Relaxed crystal structures

Cu2MgO4 (I41/amd), relaxed in r2SCAN:
{"group": "I4_1/amd", "origin": 2, "cell": {"a": 5.412, "c": 10.703}, "sites": [["Cu", "8c", 0, 0, 0], ["Mg", "4b", 0, 0.25, 0.375], ["O", "16h", 0, 0.0241, 0.7465]]}

Cu2MgSiS4 (Pmn21), relaxed in r2SCAN:
{"group": "Pmn2_1", "cell": {"a": 7.538, "b": 6.399, "c": 6.166}, "sites": [["Cu", "4b", 0.2481, 0.1764, 0], ["Mg", "2a", 0, 0.3435, 0.4903], ["Si", "2a", 0, 0.6778, 0.9921], ["S", "2a", 0, 0.3584, 0.8892], ["S", "2a", 0, 0.6947, 0.339], ["S", "4b", 0.2284, 0.8375, 0.8693]]}

MgSe (P63mc), relaxed in r2SCAN:
{"group": "P6_3mc", "cell": {"a": 4.217, "c": 6.802}, "sites": [["Mg", "2b", "1/3", "2/3", 0], ["Se", "2b", "1/3", "2/3", 0.3788]]}

Mg2BN2Br (C2/c), relaxed in r2SCAN:
{"group": "C2/c", "cell": {"a": 9.125, "b": 6.602, "c": 6.487, "beta": 109.2}, "sites": [["Mg", "8f", 0.2424, 0.1016, 0.1624], ["B", "4e", 0, 0.8865, 0.25], ["N", "8f", 0.1547, 0.1132, 0.8214], ["Br", "4e", 0, 0.3691, 0.25]]}

Mg2BN2Cl (C2/c), relaxed in r2SCAN:
{"group": "C2/c", "cell": {"a": 9.023, "b": 6.473, "c": 6.504, "beta": 110.17}, "sites": [["Mg", "8f", 0.2568, 0.0911, 0.1605], ["B", "4e", 0, 0.8964, 0.25], ["N", "8f", 0.1572, 0.1074, 0.8203], ["Cl", "4e", 0, 0.3818, 0.25]]}

MgSnN2 (Pna21), relaxed in r2SCAN:
{"group": "Pna2_1", "cell": {"a": 5.911, "b": 6.874, "c": 5.475}, "sites": [["Mg", "4a", 0.0831, 0.1246, 0], ["Sn", "4a", 0.0836, 0.6257, 0.0028], ["N", "4a", 0.0791, 0.6223, 0.3823], ["N", "4a", 0.0849, 0.1273, 0.384]]}

Na2MgSiO4 (Pc), relaxed in r2SCAN:
{"group": "Pc", "cell": {"a": 5.241, "b": 5.487, "c": 8.714, "beta": 126.82}, "sites": [["Na", "2a", 0, 0.169, 0], ["Na", "2a", 0.2514, 0.3171, 0.7554], ["Mg", "2a", 0.7348, 0.3152, 0.2493], ["Si", "2a", 0.4829, 0.1862, 0.5021], ["O", "2a", 0.1454, 0.2126, 0.473], ["O", "2a", 0.4326, 0.2892, 0.3093], ["O", "2a", 0.5867, 0.1022, 0.0319], ["O", "2a", 0.755, 0.3431, 0.6932]]}
